Relaxed structures: Rh(001) on VN(110) (rock salt structure)

The metal film is strained to fit the substrate, and the learned potential PET-MAD placed it. DFT then relaxed the substrate's upper half and the film's two nearest planes, with the rest of the film rigid.

The substrate's slab alone (36 N and 36 V atoms), relaxed in r2SCAN+rVV10:
72
Lattice="5.788 0 0 0 12.2782 0 0 0 25.9625" pbc="T T F"
N 1.452 0.001 5.5
N 4.346 0.001 5.5
N 1.452 4.094 5.5
N 4.346 4.094 5.5
N 1.452 8.187 5.5
N 4.346 8.187 5.5
V 1.451 2.047 5.753
V 4.345 2.047 5.753
V 1.451 6.14 5.753
V 4.345 6.14 5.753
V 1.451 10.233 5.753
V 4.345 10.233 5.753
V 0.008 4.089 6.801
V 2.902 4.089 6.801
V 0.008 8.182 6.801
V 2.902 8.182 6.801
V 0.008 12.275 6.801
V 2.902 12.275 6.801
N 0.003 2.043 6.971
N 2.897 2.043 6.971
N 0.003 6.136 6.971
N 2.897 6.136 6.971
N 0.003 10.228 6.971
N 2.897 10.228 6.971
N 1.447 0 8.432
N 4.341 0 8.432
V 1.447 2.046 8.432
V 4.341 2.046 8.432
N 1.447 4.093 8.432
N 4.341 4.093 8.432
V 1.447 6.139 8.432
V 4.341 6.139 8.432
N 1.447 8.185 8.432
N 4.341 8.185 8.432
V 1.447 10.232 8.432
V 4.341 10.232 8.432
V 2.892 0.127 9.807
V 2.894 3.939 9.807
V 0.002 4.198 9.778
V 2.893 8.123 9.809
V 0.001 8.21 9.791
V 0 12.124 9.796
N 2.894 2.038 9.909
N 5.787 2.05 9.888
N 2.893 6.082 9.865
N 5.787 6.191 9.901
N 0 10.176 9.908
N 2.894 10.255 9.891
N 1.436 0.005 11.301
N 4.35 0.004 11.301
N 1.441 4.093 11.302
N 4.345 4.094 11.3
N 1.464 8.211 11.313
N 4.321 8.211 11.312
V 1.404 2.028 11.531
V 4.381 2.027 11.532
V 1.545 6.171 11.456
V 4.238 6.173 11.456
V 1.47 10.254 11.555
V 4.314 10.252 11.555
V 2.893 0.191 12.534
V 2.893 4.019 12.529
V 5.785 4.254 12.518
V 0.001 8.181 12.51
V 2.891 7.839 12.587
V 5.786 12.019 12.559
N 5.787 2.092 12.745
N 2.892 10.259 12.724
N 5.785 6.148 12.761
N 2.894 2.09 12.871
N 2.892 5.949 12.932
N 5.787 10.105 12.896

The substrate's slab alone (36 N and 36 V atoms), relaxed in r2SCAN+rVV10:
72
Lattice="5.788 0 0 0 12.2782 0 0 0 25.9625" pbc="T T F"
N 1.452 0.001 5.5
N 4.346 0.001 5.5
N 1.452 4.094 5.5
N 4.346 4.094 5.5
N 1.452 8.187 5.5
N 4.346 8.187 5.5
V 1.451 2.047 5.753
V 4.345 2.047 5.753
V 1.451 6.14 5.753
V 4.345 6.14 5.753
V 1.451 10.233 5.753
V 4.345 10.233 5.753
V 0.008 4.089 6.801
V 2.902 4.089 6.801
V 0.008 8.182 6.801
V 2.902 8.182 6.801
V 0.008 12.275 6.801
V 2.902 12.275 6.801
N 0.003 2.043 6.971
N 2.897 2.043 6.971
N 0.003 6.136 6.971
N 2.897 6.136 6.971
N 0.003 10.228 6.971
N 2.897 10.228 6.971
N 1.447 0 8.432
N 4.341 0 8.432
V 1.447 2.046 8.432
V 4.341 2.046 8.432
N 1.447 4.093 8.432
N 4.341 4.093 8.432
V 1.447 6.139 8.432
V 4.341 6.139 8.432
N 1.447 8.185 8.432
N 4.341 8.185 8.432
V 1.447 10.232 8.432
V 4.341 10.232 8.432
V 0.002 4.084 9.807
V 2.896 4.084 9.807
V 0.002 8.177 9.807
V 2.896 8.177 9.807
V 0.002 12.27 9.807
V 2.896 12.27 9.807
N 2.893 2.041 9.897
N 5.787 2.041 9.897
N 2.893 6.133 9.897
N 5.787 6.133 9.897
N 2.893 10.226 9.897
N 5.787 10.226 9.897
N 1.446 4.088 11.312
N 4.34 4.088 11.312
N 1.446 8.181 11.312
N 4.34 8.181 11.312
N 1.446 12.273 11.312
N 4.34 12.273 11.312
V 1.443 2.042 11.508
V 4.337 2.042 11.508
V 1.443 6.135 11.508
V 4.337 6.135 11.508
V 1.443 10.228 11.508
V 4.337 10.228 11.508
V 2.892 4.089 12.535
V 5.786 4.089 12.535
V 2.892 8.182 12.535
V 5.786 8.182 12.535
V 2.892 12.275 12.535
V 5.786 12.275 12.535
N 2.892 2.043 12.807
N 5.786 2.043 12.807
N 2.892 6.136 12.807
N 5.786 6.136 12.807
N 2.892 10.229 12.807
N 5.786 10.229 12.807

The strained film alone (40 Rh atoms), relaxed in r2SCAN+rVV10:
40
Lattice="5.788 0 0 0 12.2782 0 0 0 25.9625" pbc="T T F"
Rh 4.144 0.416 15.095
Rh 0.671 1.644 15.095
Rh 2.986 2.872 15.095
Rh 5.302 4.1 15.095
Rh 1.829 5.327 15.095
Rh 4.144 6.555 15.095
Rh 0.671 7.783 15.095
Rh 2.986 9.011 15.095
Rh 5.302 10.239 15.095
Rh 1.829 11.466 15.095
Rh 2.404 1.028 16.94
Rh 4.72 2.255 16.94
Rh 1.247 3.483 16.94
Rh 3.562 4.711 16.94
Rh 0.089 5.939 16.94
Rh 2.404 7.167 16.94
Rh 4.72 8.395 16.94
Rh 1.247 9.622 16.94
Rh 3.562 10.85 16.94
Rh 0.089 12.078 16.94
Rh 4.141 0.413 18.847
Rh 0.668 1.641 18.847
Rh 2.983 2.869 18.847
Rh 5.298 4.097 18.847
Rh 1.826 5.325 18.847
Rh 4.141 6.553 18.847
Rh 0.668 7.78 18.847
Rh 2.983 9.008 18.847
Rh 5.298 10.236 18.847
Rh 1.826 11.464 18.847
Rh 2.404 1.027 20.741
Rh 4.719 2.255 20.741
Rh 1.247 3.483 20.741
Rh 3.562 4.711 20.741
Rh 0.089 5.939 20.741
Rh 2.404 7.167 20.741
Rh 4.719 8.394 20.741
Rh 1.247 9.622 20.741
Rh 3.562 10.85 20.741
Rh 0.089 12.078 20.741
